Relaxed structures from a DFT study of a free-standing 0.65 nm diameter [100] nanowire of CoSi (P213); 14 atoms per repeat

They can include metastable forms, forms that only their symmetry keeps from distorting, and reference structures, such as a clean host or a free molecule. Many lattices were held, and may come from another functional.

A wire (7 Co and 7 Si atoms), relaxed in PBEsol:
14
Lattice="4.3833 0 0 0 16.8 0 0 -8.4 14.5492" pbc="T F F"
Co 1.489 3.128 4.886
Si 0.66 5.377 4.921
Si 3.674 2.917 5.464
Co 2.853 5.13 5.549
Si 1.519 2.117 6.921
Co 0.652 4.278 6.868
Si 1.672 6.506 7.016
Co 3.871 6.338 7.542
Si 2.862 4.261 7.602
Co 3.712 2.164 7.657
Co 1.48 3.075 9.011
Si 0.628 5.19 9.108
Co 2.81 5.219 9.584
Si 3.669 3.1 9.716

A wire (7 Co and 7 Si atoms), relaxed in r2SCAN:
14
Lattice="4.3833 0 0 0 16.8 0 0 -8.4 14.5492" pbc="T F F"
Co 1.462 3.15 4.887
Si 0.653 5.622 5.121
Si 3.645 2.885 5.454
Co 2.85 5.129 5.558
Si 1.532 2.068 6.906
Co 0.66 4.218 6.854
Si 1.804 6.459 7.216
Co 3.997 6.338 7.449
Si 2.883 4.176 7.547
Co 3.721 2.108 7.652
Co 1.463 3.074 9.007
Si 0.533 5.154 9.117
Co 2.715 5.312 9.385
Si 3.633 3.108 9.693

A wire (7 Co and 7 Si atoms, net moment 6.4 μB), relaxed in r2SCAN:
14
Lattice="4.3833 0 0 0 16.8 0 0 -8.4 14.5492" pbc="T F F"
Co 1.452 3.206 4.843
Si 0.592 5.792 5.22
Si 3.633 2.772 5.427
Co 2.795 5.108 5.488
Co 0.644 4.137 6.823
Si 1.566 1.968 6.981
Co 3.939 6.328 7.344
Si 1.767 6.484 7.327
Si 2.865 4.173 7.514
Co 3.767 2.086 7.672
Co 1.522 3.084 8.996
Si 0.558 5.187 9.109
Co 2.744 5.324 9.409
Si 3.707 3.15 9.693
